Relaxed structures: Fm-3m NdTe(100) on P63/mmc Mg(10-10)

5 cells of NdTe(100) on 6 of Mg(10-10), with [001] along [1-210]; the film is strained by −0.9% and −0.9% in the plane and +0.4% along its normal. The learned potential PET-MAD placed the film on the substrate, for up to three pairs of terminations. DFT then relaxed up to 6 Å on each side of the interface, with the rest of the substrate held and the rest of the film rigid, and the same atoms of each slab alone.

The interface (60 Mg, 20 Nd and 20 Te atoms), relaxed in r2SCAN+rVV10:
100
Lattice="-6.2835 0 0 -3.1418 -15.7095 0 0 0 38.4" pbc="T T F"
Mg -6.287 -11.785 6.954
Mg -3.146 -11.785 6.954
Mg -6.288 -6.548 6.954
Mg -3.146 -6.548 6.954
Mg -6.287 -1.312 6.954
Mg -3.146 -1.312 6.954
Mg -7.858 -14.403 7.718
Mg -4.717 -14.403 7.718
Mg -7.858 -9.166 7.718
Mg -4.717 -9.166 7.718
Mg -4.717 -3.93 7.718
Mg -1.575 -3.93 7.718
Mg -7.857 -11.783 9.645
Mg -4.716 -11.783 9.645
Mg -4.716 -6.546 9.645
Mg -1.574 -6.546 9.645
Mg -4.716 -1.31 9.645
Mg -1.574 -1.31 9.645
Mg -6.285 -14.4 10.497
Mg -3.144 -14.4 10.497
Mg -6.285 -9.163 10.497
Mg -3.144 -9.163 10.497
Mg -6.285 -3.927 10.497
Mg -3.144 -3.927 10.497
Mg -6.284 -11.782 12.351
Mg -3.142 -11.782 12.351
Mg -6.284 -6.546 12.351
Mg -3.142 -6.546 12.351
Mg -6.284 -1.309 12.351
Mg -3.142 -1.309 12.351
Mg -7.854 -14.4 13.258
Mg -4.713 -14.4 13.258
Mg -7.854 -9.164 13.258
Mg -4.713 -9.164 13.258
Mg -4.713 -3.927 13.258
Mg -1.571 -3.927 13.258
Mg -7.86 -11.781 15.108
Mg -4.708 -11.781 15.108
Mg -4.71 -6.54 15.139
Mg -1.573 -6.542 15.138
Mg -4.717 -1.312 15.14
Mg -1.569 -1.309 15.138
Mg -6.285 -14.434 15.989
Mg -3.142 -14.393 16
Mg -3.142 -9.169 15.997
Mg -6.283 -9.124 15.989
Mg -3.144 -3.955 15.978
Mg -6.282 -3.897 15.979
Mg -6.284 -11.779 17.723
Mg -6.283 -6.52 17.871
Mg -3.144 -1.329 17.864
Mg -3.142 -11.781 18.084
Mg -3.144 -6.622 18.067
Mg -6.285 -1.23 18.081
Mg -4.713 -3.925 18.635
Mg -1.571 -3.925 18.632
Mg -7.824 -14.343 18.711
Mg -4.745 -14.344 18.712
Mg -7.826 -9.215 18.707
Mg -4.742 -9.215 18.708
Nd -6.283 -11.765 20.944
Nd -6.287 -5.49 21.297
Nd -3.132 -2.324 21.274
Te -6.281 -14.874 21.627
Te -6.284 -8.653 21.622
Nd -3.141 -14.902 21.677
Te -3.142 -11.763 21.685
Nd -3.141 -8.623 21.672
Te -3.145 -5.48 21.66
Te -6.274 -2.333 21.664
Te -6.283 -11.763 24.691
Te -6.287 -5.489 24.71
Te -3.142 -2.328 24.705
Nd -6.281 -14.884 24.757
Nd -3.141 -11.763 24.787
Nd -6.286 -8.643 24.753
Nd -3.145 -5.476 24.782
Nd -6.285 -2.341 24.786
Te -3.14 -14.91 24.857
Te -3.144 -8.616 24.854
Te -6.284 -14.904 27.887
Te -3.142 -11.762 27.887
Te -6.284 -8.62 27.887
Te -3.142 -5.478 27.887
Te -6.284 -2.336 27.887
Nd -3.143 -14.903 28.095
Nd -6.285 -11.761 28.095
Nd -3.143 -8.62 28.095
Nd -6.285 -5.478 28.095
Nd -3.143 -2.336 28.095
Nd -6.289 -14.896 30.988
Nd -3.147 -11.754 30.988
Nd -6.289 -8.612 30.988
Nd -3.147 -5.47 30.988
Nd -6.289 -2.328 30.988
Te -3.146 -14.897 31.469
Te -6.288 -11.755 31.469
Te -3.146 -8.613 31.469
Te -6.288 -5.471 31.469
Te -3.146 -2.329 31.469

The strained slab of Fm-3m NdTe(100) alone (20 Nd and 20 Te atoms), relaxed in r2SCAN+rVV10:
40
Lattice="-6.2835 0 0 -3.1418 -15.7095 0 0 0 24" pbc="T T F"
Te -6.284 -14.902 6.902
Te -3.142 -11.761 6.902
Te -6.284 -8.619 6.902
Te -3.142 -5.477 6.902
Te -6.284 -2.335 6.902
Nd -3.142 -14.902 7.5
Nd -6.284 -11.761 7.5
Nd -3.142 -8.619 7.5
Nd -6.284 -5.477 7.5
Nd -3.142 -2.335 7.5
Nd -6.283 -14.904 10.134
Nd -3.141 -11.762 10.134
Nd -6.283 -8.62 10.134
Nd -3.141 -5.478 10.134
Nd -6.283 -2.336 10.134
Te -3.141 -14.904 10.581
Te -6.283 -11.762 10.581
Te -3.141 -8.62 10.581
Te -6.283 -5.478 10.581
Te -3.141 -2.336 10.581
Te -6.284 -14.906 13.532
Te -3.142 -11.764 13.532
Te -6.284 -8.622 13.532
Te -3.142 -5.48 13.532
Te -6.284 -2.338 13.532
Nd -3.143 -14.905 13.74
Nd -6.284 -11.764 13.74
Nd -3.143 -8.622 13.74
Nd -6.284 -5.48 13.74
Nd -3.143 -2.338 13.74
Nd -6.288 -14.898 16.633
Nd -3.147 -11.756 16.633
Nd -6.288 -8.614 16.633
Nd -3.147 -5.472 16.633
Nd -6.288 -2.33 16.633
Te -3.146 -14.899 17.114
Te -6.288 -11.757 17.114
Te -3.146 -8.615 17.114
Te -6.288 -5.473 17.114
Te -3.146 -2.331 17.114
